Relaxed structures: P42/mnm RuO2(110) on Fm-3m NaCl(100)

4 cells of RuO2(110) on 5 of NaCl(100), with [1-1-2] along [01-3]; the film is strained by −0.2% and −1.8% in the plane and +0.4% along its normal. The learned potential PET-MAD placed the film on the substrate, for up to three pairs of terminations. DFT then relaxed up to 6 Å on each side of the interface, with the rest of the substrate held and the rest of the film rigid, and the same atoms of each slab alone.

The interface (35 Cl, 35 Na, 64 O and 32 Ru atoms), relaxed in r2SCAN+rVV10:
166
Lattice="3.9255 7.8509 0 -7.8509 3.9255 0 0 0 44.8" pbc="T T F"
Cl -1.96 1.96 6.951
Cl -5.885 5.886 6.951
Cl -1.96 5.886 6.951
Cl 1.966 5.886 6.951
Cl -1.96 9.811 6.951
Na -7.848 3.925 7.057
Na -3.922 3.925 7.057
Na 0.003 3.924 7.057
Na -3.922 7.85 7.057
Na 0.003 7.85 7.057
Na -1.952 1.968 9.765
Cl -7.848 3.925 9.796
Cl -3.923 3.925 9.796
Cl 0.002 3.925 9.796
Na -5.877 5.893 9.765
Na -1.952 5.893 9.765
Na 1.974 5.893 9.765
Cl -3.923 7.85 9.796
Cl 0.003 7.85 9.796
Na -1.952 9.819 9.765
Na 0 0 12.563
Cl -1.963 1.963 12.563
Na -3.926 3.925 12.563
Na 0 3.925 12.563
Cl -5.888 5.888 12.563
Cl -1.963 5.888 12.563
Cl 1.963 5.888 12.563
Na -3.925 7.851 12.563
Na 0 7.851 12.563
Cl -1.963 9.814 12.563
Cl 0 0 15.339
Na -1.963 1.963 15.339
Cl -3.926 3.925 15.339
Cl 0 3.925 15.339
Na -5.888 5.888 15.339
Na -1.963 5.888 15.339
Na 1.963 5.888 15.339
Cl -3.925 7.851 15.339
Cl 0 7.851 15.339
Na -1.963 9.814 15.339
Na 0 0 18.115
Cl -1.963 1.963 18.115
Na -3.926 3.925 18.115
Na 0 3.925 18.115
Cl -5.888 5.888 18.115
Cl -1.963 5.888 18.115
Cl 1.963 5.888 18.115
Na -3.925 7.851 18.115
Na 0 7.851 18.115
Cl -1.963 9.814 18.115
Cl -3.961 3.958 20.834
Na -1.963 5.881 20.791
Cl 0.015 7.815 20.848
Na -1.976 1.966 20.902
Na -5.891 5.887 20.858
Na 1.953 5.886 20.867
Na -1.967 9.81 20.899
Cl 0.058 3.883 20.99
Cl -3.985 7.88 20.997
Cl 3.915 7.852 21.013
Cl -1.951 5.841 23.361
Cl -2.157 1.813 23.567
Na -3.809 3.978 23.611
Cl -1.857 9.98 23.57
Na -0.186 7.793 23.657
Na -3.646 7.948 24.023
Na -0.252 3.77 24.059
Na 3.889 7.849 24.104
Cl 1.628 5.716 24.664
Cl -5.511 6.082 24.667
O -0.408 1.488 25.913
O -2.44 7.405 25.948
O -1.423 4.417 26.035
O -3.468 10.356 26.052
O -2.773 2.349 27.137
Ru -0.925 2.923 27.112
O 0.871 3.577 27.129
O -3.759 5.281 27.149
Ru -1.945 5.921 27.099
O -0.125 6.544 27.149
O -4.749 8.241 27.125
Ru -2.947 8.855 27.125
O -1.115 9.467 27.147
Ru 0.009 0.063 27.169
O -6.013 4.538 27.243
Ru 1.498 5.44 27.181
Ru -5.379 6.386 27.189
O 2.123 7.303 27.229
Ru -4.398 3.447 27.325
Ru 0.506 8.377 27.332
O -1.451 4.447 28.385
O -2.434 7.372 28.401
O -3.417 10.306 28.415
O -0.476 1.526 28.456
O 1.484 5.413 29.102
O -5.365 6.418 29.106
O -4.383 3.465 29.174
O 0.497 8.363 29.177
O 0.175 3.353 30.347
O -6.695 4.333 30.346
Ru -1.453 4.441 30.314
O -3.077 5.537 30.336
O -0.808 6.287 30.337
Ru -2.433 7.385 30.326
O 2.809 7.496 30.346
Ru -5.868 7.878 30.342
O -4.061 8.481 30.339
O -1.791 9.238 30.347
Ru -3.415 10.333 30.331
Ru -0.473 1.502 30.354
Ru -3.907 1.989 30.387
O -2.099 2.594 30.355
Ru -4.89 4.946 30.361
Ru 1.005 6.88 30.362
O -4.396 3.461 31.585
O 1.492 5.423 31.585
O -5.378 6.405 31.585
O 0.511 8.367 31.585
O -0.474 1.498 32.283
O -1.455 4.442 32.283
O -2.437 7.386 32.283
O -3.418 10.33 32.283
O -2.776 2.366 33.525
Ru -0.965 2.969 33.505
Ru -4.4 3.46 33.539
O 0.845 3.574 33.52
Ru -7.835 3.95 33.505
O -6.024 4.556 33.52
O -3.757 5.31 33.525
Ru 1.488 5.423 33.539
Ru -1.946 5.913 33.505
Ru -5.382 6.404 33.539
O -0.136 6.518 33.52
O 2.131 7.273 33.525
O -4.738 8.254 33.525
Ru 0.506 8.367 33.539
Ru -2.928 8.857 33.505
O -1.117 9.462 33.52
O -0.472 1.498 34.722
O -1.453 4.442 34.722
O -2.435 7.386 34.722
O -3.416 10.33 34.722
O -4.405 3.457 35.481
O 1.483 5.419 35.481
O -5.387 6.401 35.481
O 0.502 8.364 35.481
Ru -0.479 1.493 36.596
Ru -1.46 4.437 36.596
Ru -2.442 7.381 36.596
Ru -3.423 10.325 36.596
O -2.09 2.592 36.732
O 0.151 3.338 36.743
O -6.718 4.32 36.743
O -3.071 5.536 36.732
O -0.83 6.283 36.743
O 2.817 7.499 36.732
O -4.052 8.48 36.732
O -1.812 9.227 36.743
Ru -3.915 1.986 36.773
Ru 1.973 3.949 36.773
Ru -4.896 4.931 36.773
Ru 0.992 6.893 36.773
O -4.398 3.462 37.879
O 1.49 5.424 37.879
O -5.38 6.406 37.879
O 0.509 8.368 37.879

The strained slab of P42/mnm RuO2(110) alone (64 O and 32 Ru atoms), relaxed in r2SCAN+rVV10:
96
Lattice="3.9255 7.8509 0 -7.8509 3.9255 0 0 0 25.6" pbc="T T F"
O -0.473 1.495 6.855
O -1.454 4.439 6.856
O -2.436 7.383 6.855
O -3.417 10.327 6.856
Ru -0.968 2.965 7.943
Ru -7.838 3.947 7.943
Ru -1.95 5.91 7.943
Ru -2.931 8.853 7.943
O -2.793 2.356 8.01
O 0.858 3.573 8.014
O -6.012 4.555 8.014
O -3.775 5.3 8.01
O -0.124 6.518 8.014
O 2.113 7.263 8.01
O -4.756 8.244 8.011
O -1.105 9.462 8.014
Ru -4.403 3.455 8.164
Ru 1.485 5.418 8.164
Ru -5.384 6.4 8.164
Ru 0.504 8.362 8.164
O -0.476 1.493 9.259
O -1.458 4.438 9.259
O -2.439 7.382 9.259
O -3.42 10.326 9.259
O -4.401 3.457 10.022
O 1.488 5.419 10.022
O -5.382 6.401 10.022
O 0.506 8.363 10.022
Ru -0.475 1.494 11.185
Ru -3.909 1.985 11.241
O -2.1 2.588 11.202
O 0.169 3.345 11.203
O -6.7 4.326 11.203
Ru -1.456 4.438 11.185
Ru -4.891 4.929 11.241
O -3.082 5.532 11.202
O -0.812 6.289 11.203
Ru 0.997 6.891 11.241
Ru -2.438 7.382 11.185
O 2.807 7.495 11.202
Ru -5.872 7.873 11.241
O -4.063 8.476 11.202
O -1.794 9.233 11.203
Ru -3.419 10.327 11.185
O -4.4 3.457 12.452
O 1.488 5.419 12.452
O -5.381 6.401 12.452
O 0.507 8.364 12.452
O -0.477 1.494 13.149
O -1.459 4.438 13.149
O -2.44 7.382 13.149
O -3.421 10.326 13.149
O -2.779 2.362 14.391
Ru -0.968 2.965 14.372
Ru -4.404 3.457 14.406
O 0.842 3.57 14.386
Ru -7.838 3.946 14.372
O -6.028 4.552 14.386
O -3.761 5.306 14.391
Ru 1.484 5.419 14.406
Ru -1.95 5.909 14.372
Ru -5.385 6.401 14.406
O -0.139 6.514 14.386
O 2.128 7.269 14.391
O -4.742 8.25 14.391
Ru 0.503 8.363 14.406
Ru -2.931 8.853 14.372
O -1.121 9.459 14.386
O -0.475 1.494 15.589
O -1.457 4.438 15.589
O -2.438 7.382 15.589
O -3.42 10.326 15.589
O -4.409 3.453 16.348
O 1.48 5.416 16.348
O -5.39 6.397 16.348
O 0.498 8.36 16.348
Ru -0.482 1.489 17.463
Ru -1.464 4.433 17.463
Ru -2.445 7.377 17.463
Ru -3.426 10.321 17.463
Ru -3.918 1.983 17.64
O -2.093 2.588 17.599
O 0.148 3.335 17.61
Ru 1.97 3.945 17.64
O -6.722 4.316 17.61
Ru -4.9 4.927 17.64
O -3.074 5.532 17.599
O -0.834 6.279 17.61
Ru 0.989 6.889 17.64
O 2.814 7.495 17.599
O -4.056 8.477 17.599
O -1.815 9.223 17.61
O -4.402 3.458 18.745
O 1.487 5.42 18.745
O -5.383 6.402 18.745
O 0.505 8.364 18.745
